Relaxed point defects in CaTlPd6 (Pmma)

Each is one defect in a periodic cell, named by the atoms that it adds and removes. Nearby atoms may have rearranged, and its site needn't be the most stable one. Unless it was free, the lattice is the bulk crystal's, which may come from another functional.

One interstitial H atom (Ca2HPd12Tl2), relaxed in r2SCAN with the lattice free:
17
Lattice="0 -4.0942 0.0004 -5.7495 -4.0942 0.0004 0 -8.1872 -11.5389" pbc="T T T"
Ca -4.317 -12.328 -10.166
Pd -1.442 -8.234 -10.115
Pd -2.845 -10.28 -8.695
Pd -0.038 -10.28 -8.695
Pd -4.317 -8.233 -7.271
Tl -1.442 -8.234 -7.282
Pd -5.748 -10.282 -5.858
Pd -2.885 -10.282 -5.858
Tl -4.317 -8.235 -4.428
Pd -1.442 -8.235 -4.425
H -1.442 -6.131 -4.034
Pd -5.698 -6.189 -2.966
Pd -2.935 -6.189 -2.966
Pd -4.317 -8.234 -1.548
Ca -1.442 -4.141 -1.485
Pd -5.748 -6.188 -0.059
Pd -2.885 -6.188 -0.059
